Relaxed surfaces of Al2Si11P24Be11 (C2)

Miller indices refer to the conventional cell with roughly a = 7.3 Å, b = 10.3 Å, c = 22.0 Å, beta = 90.0°. A slab's termination, or an adsorbate's site, needn't be the most stable one. Unless it was free, the lattice is the bulk crystal's, which may come from another functional.

A (001) slab (2 Al, 11 Be, 24 P and 11 Si atoms), relaxed in r2SCAN with the first 24 atoms held:
48
Lattice="6.2959 0 0 -2.0827 5.9415 0 0 0 34.0611" pbc="T T F"
P -1.07 5.166 12.309
Be -1.054 3.016 12.443
Si 1.014 5.929 12.445
P 3.172 2.264 12.489
Al 6.266 0.023 14.249
P 0.003 2.345 14.206
Be 2.048 3.014 14.249
P 2.003 5.165 14.291
P 3.127 2.202 16.009
Si -1.045 3.025 16.052
Be 1.019 5.941 16.055
P -1.014 5.244 16.189
Si 2.094 2.976 17.843
P 2.157 5.24 17.827
Be 0.002 0.01 17.878
P -0.022 2.187 17.918
P -1.047 5.143 19.628
Si 3.153 0.003 19.651
P 3.179 2.263 19.727
Be 5.25 2.961 19.652
P 0.057 2.249 21.441
Si 4.212 5.935 21.426
Be 2.126 2.971 21.477
P 2.099 5.16 21.538
P 2.013 5.196 6.832
P -0.049 2.271 6.921
Si 5.954 0.124 7.427
Be 1.868 3.164 7.414
Be 1.126 5.934 8.749
P 3.13 2.175 8.795
Si 5.248 2.969 8.802
P -0.946 5.227 8.825
Be -0.002 0.014 10.593
Si 2.087 2.973 10.648
P 2.139 5.24 10.582
P -0.043 2.195 10.686
Be 3.169 0.019 23.261
P 3.117 2.199 23.276
Si 5.251 2.938 23.259
P -0.964 5.199 23.282
P 2.058 5.214 25.093
P -0.014 2.3 25.186
Si 2.158 2.951 25.19
Al -1.98 5.887 25.321
Si 2.774 0.191 26.572
Be 5.011 3.198 26.623
P 3.105 2.313 27.119
P -1.089 5.163 27.37

A (001) slab (2 Al, 11 Be, 24 P and 11 Si atoms), relaxed in r2SCAN with the first 24 atoms held:
48
Lattice="6.2959 0 0 -2.0827 5.9415 0 0 0 34.0547" pbc="T T F"
Si 3.153 0.003 12.404
Be 5.25 2.961 12.406
P -1.047 5.143 12.382
P 3.179 2.263 12.481
P 0.057 2.249 14.195
Be 2.126 2.971 14.231
Si 4.212 5.935 14.18
P 2.099 5.16 14.291
Be 3.184 0 16.036
P 3.136 2.185 16.036
Si -1.027 2.935 16.027
P -0.946 5.192 16.003
Si 2.16 2.933 17.929
P 2.022 5.192 17.886
Al -2.05 5.918 17.929
P -0.018 2.316 17.972
P 3.188 2.259 19.821
Be -1.03 2.937 19.822
Si 1.104 5.94 19.831
P -1 5.116 19.855
P 0.039 2.254 21.566
Be 2.113 2.953 21.627
Si 0.006 0.003 21.678
P 2.109 5.144 21.663
P -0.11 2.442 6.831
P 1.947 5.17 6.904
Al 5.986 0.218 7.351
Be 1.794 3.182 7.39
Si -1.041 3.025 8.74
Be 1.082 5.914 8.726
P 3.125 2.185 8.77
P -0.97 5.251 8.94
Be 0.012 0.021 10.631
Si 2.087 2.968 10.604
P 2.158 5.238 10.576
P -0.042 2.203 10.662
Be 3.156 0.013 23.433
P 3.117 2.195 23.373
Si 5.241 2.965 23.424
P -0.996 5.228 23.506
P 2.182 5.234 25.188
P -0.012 2.174 25.258
Si 2.111 2.974 25.271
Be -2.033 5.927 25.338
Si 2.759 0.154 26.576
Be 5.005 3.19 26.62
P 3.104 2.28 27.14
P -1.158 5.202 27.233

A (11-1) slab (4 Al, 22 Be, 48 P and 22 Si atoms), relaxed in r2SCAN with the first 38 atoms held:
96
Lattice="6.2959 0 0 -2.0841 22.6451 0 0 0 25.6339" pbc="T T F"
P 0.031 5.273 10.597
P 2.148 16.543 10.627
Al 4.181 1.564 10.819
Be 0.082 12.87 10.756
P 3.076 3.613 11.014
P -1.041 14.765 11.018
Si 3.175 11.127 11.218
Si -1.058 22.369 11.297
P 2.128 13.086 11.39
P 0.109 1.796 11.509
Si 0.036 9.411 11.736
Si 2.124 20.585 11.777
P -0.997 11.384 12.002
P 1.046 22.561 12.098
Be 3.177 7.67 12.225
Be -1.027 18.872 12.238
P 2.153 9.546 12.517
P 4.233 20.809 12.546
Be 0.005 5.906 12.693
Be 2.138 17.163 12.715
P 5.248 7.78 12.918
P 1.033 19.038 12.94
Si 3.157 4.182 13.199
Si -0.966 15.404 13.204
P 2.074 6.13 13.38
P 4.2 17.385 13.378
Al 2.161 13.654 13.642
Si -0.029 2.347 13.7
P 5.29 4.37 13.925
P 1.118 15.736 13.904
Be -0.972 11.918 14.139
Be 3.16 0.52 14.193
P 2.148 2.468 14.306
P 4.341 13.823 14.425
Be 2.129 10.156 14.607
Be 4.23 21.419 14.651
P 5.238 0.698 14.847
P 1.062 11.971 14.846
P 1.046 6.242 7.113
Si 1.994 0.616 7.548
Be 2.009 4.471 7.532
Si 0.852 14.192 7.499
P 4.169 4.575 7.625
P -0.131 16.181 7.658
Be 4.051 16.24 7.823
Si 5.201 2.688 7.984
P 3.002 14.428 7.97
P 1.081 2.666 8.187
Al 4.092 12.465 8.354
P 4.137 0.822 8.49
P 0.062 12.38 8.533
Be 1.013 10.52 8.805
Be 3.192 21.698 8.821
P 3.102 10.484 9.017
P -1.011 21.796 9.098
Si 1.055 6.773 9.195
Si 3.243 17.924 9.204
Be 4.199 8.684 9.262
Be 0.022 19.941 9.327
P -0.006 8.812 9.524
P 2.14 19.981 9.498
Si 4.237 5.153 9.797
Si 0.041 16.402 9.881
P 3.135 7.093 10.095
P -1.039 18.357 10.173
Be 1.024 3.367 10.304
Be 3.156 14.66 10.317
Si 5.247 8.288 15.128
Si 1.003 19.76 15.056
P 4.183 10.321 15.244
P -0.013 21.711 15.212
Si 4.11 17.879 15.572
Si 2.197 6.464 15.674
P 1.135 8.525 15.721
P 3.123 19.88 15.728
Be 5.412 4.888 16.157
Be 1.077 16.36 16.218
P 4.284 6.785 16.438
P -0.144 18.416 16.479
Be 4.172 14.522 16.566
Al 2.164 3.017 16.711
P 3.113 16.381 16.813
Si 1.071 12.769 16.914
P -0.041 14.707 16.912
P 1.094 5.092 16.976
Si 5.389 1.185 17.108
P 4.457 3.213 17.137
Si 4.384 11.414 17.153
Be 0.626 9.699 17.288
Si 0.2 21.958 17.434
Be 3.591 20.642 17.604
P 3.107 12.989 17.886
P 1.17 1.238 17.976
P -0.716 19.948 18.149
P -0.045 11.313 18.336
P 2.294 22.215 18.285

A (111) slab (4 Al, 22 Be, 48 P and 22 Si atoms), relaxed in r2SCAN with the first 38 atoms held:
96
Lattice="6.2959 0 0 2.0812 22.6462 0 0 0 25.5973" pbc="T T F"
P 5.251 10.982 10.58
P 3.081 22.13 10.589
Be 3.137 14.637 10.73
Be 5.195 3.386 10.796
P 2.08 12.759 10.915
P 4.274 1.404 11.033
Si 6.279 16.354 11.232
Si 2.084 5.175 11.289
P 5.207 14.395 11.444
P 0.946 3.221 11.527
Si 5.226 6.891 11.746
Si 3.124 18.094 11.721
P 4.197 4.864 12.008
P 2.1 16.126 12.007
Be 2.081 8.604 12.204
Be 6.264 19.853 12.212
P 1.047 6.702 12.525
P 5.248 17.965 12.486
Be 5.276 10.36 12.693
Be 3.111 21.59 12.701
P 4.139 8.466 12.904
P 2.043 19.728 12.903
Al 2.113 12.109 13.144
Si 4.136 0.77 13.202
P 1.014 10.048 13.33
P 5.189 21.413 13.356
Si 1.027 2.605 13.699
Si 5.282 13.839 13.652
P 6.313 0.567 13.786
P 4.293 11.858 13.904
Be 4.17 4.348 14.136
Be 2.09 15.603 14.121
P 3.16 2.4 14.42
P 7.366 13.771 14.424
Be 1.046 6.106 14.625
Be 5.221 17.319 14.575
P 6.239 4.194 14.841
P 4.152 15.46 14.805
P 4.145 21.269 7.086
Be 3.017 0.398 7.471
P 3.037 11.236 7.541
P 5.174 0.316 7.62
Si 3.081 4.341 7.553
Si 7.231 15.317 7.738
Be 7.25 11.411 7.816
Al 4.009 13.282 7.847
Si 6.163 2.231 7.997
P 2.069 2.26 7.977
P 6.289 13.275 8.114
P 3.036 15.244 8.536
P 5.132 4.052 8.624
Be 6.279 5.831 8.834
Be 4.119 16.998 8.772
P 6.214 16.931 9.025
P 2.079 5.75 9.087
Si 6.357 9.632 9.147
Be 7.269 18.779 9.248
Si 4.152 20.698 9.153
Be 3.125 7.603 9.3
P 5.244 7.564 9.481
P 3.08 18.693 9.504
Si 3.147 11.096 9.782
Si 7.295 22.376 9.785
P 6.219 20.414 10.081
P 2.049 9.169 10.153
Al 2.047 1.573 10.266
Be 6.284 12.875 10.316
Si 3.992 7.78 15.039
Si 2.022 19.167 15.097
P 3.06 5.798 15.19
P 7.249 17.152 15.219
Si 6.984 9.608 15.45
P 4.2 18.958 15.708
Si 5.247 21.053 15.652
P 6.088 7.612 15.761
P 5.54 11.377 15.973
Al 0.125 0.016 16.178
Be 7.058 13.094 16.434
P 7.305 20.603 16.461
P 2.705 9.032 16.56
Be 3.123 1.891 16.651
Be 3.682 10.982 16.867
Si 3.948 14.58 16.919
P 4.354 22.517 17.015
P 5.208 1.778 17.108
Si 6.348 3.693 17.096
Si 7.308 16.058 17.155
Be 3.617 17.775 17.249
P 2.72 12.74 17.31
Si 3.202 5.465 17.409
Be 6.542 6.813 17.624
P 2.147 3.505 17.848
P 5.999 14.498 17.905
P 2.227 7.465 18.152
P 5.288 5.257 18.309
P 2.905 16.166 18.274

A (111) slab (8 Al, 44 Be, 96 P and 44 Si atoms), relaxed in r2SCAN with the first 76 atoms held:
192
Lattice="12.5918 0 0 2.0812 22.6462 0 0 0 25.5973" pbc="T T F"
P 5.251 10.982 10.58
P 11.547 10.982 10.58
P 3.081 22.13 10.589
P 9.377 22.13 10.589
Be 3.137 14.637 10.73
Be 9.433 14.637 10.73
Be 5.195 3.386 10.796
Be 11.491 3.386 10.796
P 2.08 12.759 10.915
P 8.376 12.759 10.915
P 4.274 1.404 11.033
P 10.57 1.404 11.033
Si 6.279 16.354 11.232
Si 12.575 16.354 11.232
Si 2.084 5.175 11.289
Si 8.38 5.175 11.289
P 5.207 14.395 11.444
P 11.503 14.395 11.444
P 0.946 3.221 11.527
P 7.242 3.221 11.527
Si 5.226 6.891 11.746
Si 11.522 6.891 11.746
Si 3.124 18.094 11.721
Si 9.42 18.094 11.721
P 4.197 4.864 12.008
P 10.493 4.864 12.008
P 2.1 16.126 12.007
P 8.396 16.126 12.007
Be 2.081 8.604 12.204
Be 8.377 8.604 12.204
Be 6.264 19.853 12.212
Be 12.56 19.853 12.212
P 1.047 6.702 12.525
P 7.342 6.702 12.525
P 5.248 17.965 12.486
P 11.544 17.965 12.486
Be 5.276 10.36 12.693
Be 11.572 10.36 12.693
Be 3.111 21.59 12.701
Be 9.407 21.59 12.701
P 4.139 8.466 12.904
P 10.435 8.466 12.904
P 2.043 19.728 12.903
P 8.339 19.728 12.903
Al 2.113 12.109 13.144
Al 8.409 12.109 13.144
Si 4.136 0.77 13.202
Si 10.432 0.77 13.202
P 1.014 10.048 13.33
P 7.31 10.048 13.33
P 5.189 21.413 13.356
P 11.485 21.413 13.356
Si 1.027 2.605 13.699
Si 7.323 2.605 13.699
Si 5.282 13.839 13.652
Si 11.578 13.839 13.652
P 6.313 0.567 13.786
P 12.609 0.567 13.786
P 4.293 11.858 13.904
P 10.589 11.858 13.904
Be 4.17 4.348 14.136
Be 10.466 4.348 14.136
Be 2.09 15.603 14.121
Be 8.386 15.603 14.121
P 3.16 2.4 14.42
P 9.456 2.4 14.42
P 7.366 13.771 14.424
P 13.662 13.771 14.424
Be 1.046 6.106 14.625
Be 7.342 6.106 14.625
Be 5.221 17.319 14.575
Be 11.517 17.319 14.575
P 6.239 4.194 14.841
P 12.535 4.194 14.841
P 4.152 15.46 14.805
P 10.448 15.46 14.805
P 12.07 10.286 7.23
P 3.606 21.733 7.228
Be 3.029 0.577 7.499
Si 3.15 4.46 7.547
P 9.952 11.133 7.481
P 3.092 11.393 7.506
Be 13.58 11.803 7.517
P 12.089 0.1 7.575
P 5.156 0.32 7.586
Si 9.297 4.212 7.583
Si 13.64 15.612 7.556
Al 10.553 13.324 7.842
P 8.361 2.112 7.902
Si 6.202 2.246 7.932
Si 12.632 2.227 7.933
P 6.448 13.197 7.944
Al 4.127 13.408 7.877
P 2.2 2.419 7.988
P 12.759 13.607 8.126
Si 7.251 15.114 8.358
P 9.419 15.264 8.488
P 11.401 3.915 8.598
P 5.156 4.04 8.629
P 3.081 15.316 8.589
Be 12.542 5.717 8.82
Be 4.151 17.024 8.782
Be 10.441 17.066 8.84
Be 6.284 5.802 8.863
P 6.245 17.006 9.028
Si 10.415 20.79 8.952
P 8.372 5.714 9.086
P 2.046 5.759 9.089
P 12.54 16.996 9.06
Si 6.255 9.51 9.169
Si 4.07 20.722 9.214
Be 3.088 7.593 9.305
Be 9.375 7.567 9.314
Si 12.497 9.472 9.27
Be 7.341 18.821 9.278
Be 13.533 18.84 9.307
P 11.482 7.423 9.52
P 5.202 7.491 9.542
P 3.066 18.705 9.477
P 9.413 18.763 9.54
Si 3.13 11.158 9.729
Si 9.479 11.104 9.753
Si 7.315 22.419 9.771
Si 13.609 22.351 9.812
P 6.202 20.457 9.984
P 2.026 9.206 10.06
P 8.318 9.19 10.091
P 12.452 20.463 10.065
Al 8.327 1.57 10.222
Al 2.06 1.59 10.271
Be 6.318 12.88 10.271
Be 12.615 12.91 10.252
Si 4.13 7.775 15.039
Si 8.328 19.04 15.04
Si 10.447 7.881 15.113
Si 2.054 19.137 15.108
P 9.379 5.889 15.248
P 13.565 17.159 15.217
P 3.091 5.809 15.303
P 7.284 17.084 15.272
Si 0.972 9.63 15.498
Si 7.411 9.645 15.531
Si 5.131 20.959 15.578
Si 11.55 21.01 15.629
P 6.285 7.66 15.742
P 10.497 18.945 15.693
P 12.574 7.618 15.828
P 4.198 18.884 15.753
Be 10.486 11.22 16.117
Be 4.236 11.302 16.117
Al 6.438 0.137 16.193
P 7.307 20.673 16.227
Al 2.168 22.621 16.194
P 3.126 9.416 16.255
P 9.434 9.349 16.441
P 13.592 20.559 16.447
P 6.288 11.262 16.518
P 12.549 11.291 16.545
Be 3.174 1.707 16.575
Be 9.484 1.724 16.611
Be 7.31 13.126 16.564
Be 13.632 13.146 16.574
P 9.398 12.899 16.793
P 3.117 12.887 16.912
Si 6.249 3.498 17.027
Si 12.623 3.459 17.025
Si 4.267 14.789 16.972
Si 10.488 14.838 16.966
P 4.345 22.405 16.985
P 10.639 22.432 17.021
Si 13.881 16.134 17.145
Si 9.693 4.83 17.178
P 11.49 1.599 17.328
P 5.171 1.617 17.395
Be 5.907 6.551 17.393
Be 10.105 17.837 17.35
Si 3.085 5.205 17.549
Si 7.259 16.527 17.517
Be 4.44 17.918 17.646
P 2.118 3.206 17.747
Be 12.834 6.624 17.688
Be 2.602 8.146 17.776
P 6.305 14.532 17.837
Be 6.731 19.516 17.813
P 8.355 3.282 17.856
P 12.546 14.617 17.916
P 11.56 5.031 18.293
P 3.166 16.301 18.261
P 5.199 4.993 18.402
P 9.385 16.263 18.362
P 2.009 6.646 18.898
P 6.19 17.954 18.883
